Relaxed structures from a DFT study of gaseous SnCl3(NMe2); name: trichloro(dimethylamido)tin

They can include metastable forms and fragments. An ion may have rearranged or come apart. Learned potentials proposed many of the starting structures.

The neutral form of SnCl3(NMe2) (2 C, 3 Cl, 6 H, 1 N and 1 Sn atoms, singlet), relaxed in ωB97X-D3(BJ):
13
pbc="F F F"
Sn -0.875 0.934 1.121
Cl -0.311 -0.032 3.133
Cl -3.148 0.781 0.927
Cl -0.239 3.128 1.22
C 1.406 0.289 -0.618
N -0.027 0.075 -0.449
C -0.454 -1.286 -0.749
H 1.678 0.107 -1.672
H 2.021 -0.381 0.013
H 1.669 1.331 -0.384
H -1.542 -1.386 -0.613
H -0.23 -1.514 -1.806
H 0.051 -2.047 -0.122

The cation of SnCl3(NMe2) (2 C, 3 Cl, 6 H, 1 N and 1 Sn atoms, charge +1, doublet), relaxed in ωB97X-D3(BJ):
13
pbc="F F F"
Sn -0.977 1.101 1.231
Cl -0.116 0.39 3.185
Cl -3.129 0.57 0.855
Cl -0.35 3.174 0.621
C 1.497 0.096 -0.361
N 0.087 -0.122 -0.165
C -0.538 -1.2 -0.883
H 1.78 -0.111 -1.406
H 2.045 -0.619 0.286
H 1.781 1.118 -0.073
H -1.508 -1.463 -0.442
H -0.706 -0.863 -1.926
H 0.134 -2.073 -0.922

The anion of SnCl3(NMe2) (2 C, 3 Cl, 6 H, 1 N and 1 Sn atoms, charge -1, doublet), relaxed in ωB97X-D3(BJ):
13
pbc="F F F"
Sn -0.975 1.057 1.196
Cl 0.042 -0.409 2.909
Cl -3.322 0.384 0.653
Cl 0.197 3.262 0.979
C 1.331 0.33 -0.546
N -0.108 0.175 -0.436
C -0.504 -1.199 -0.687
H 1.662 0.077 -1.573
H 1.892 -0.326 0.154
H 1.622 1.372 -0.346
H -1.593 -1.31 -0.591
H -0.223 -1.492 -1.719
H -0.02 -1.922 0.006
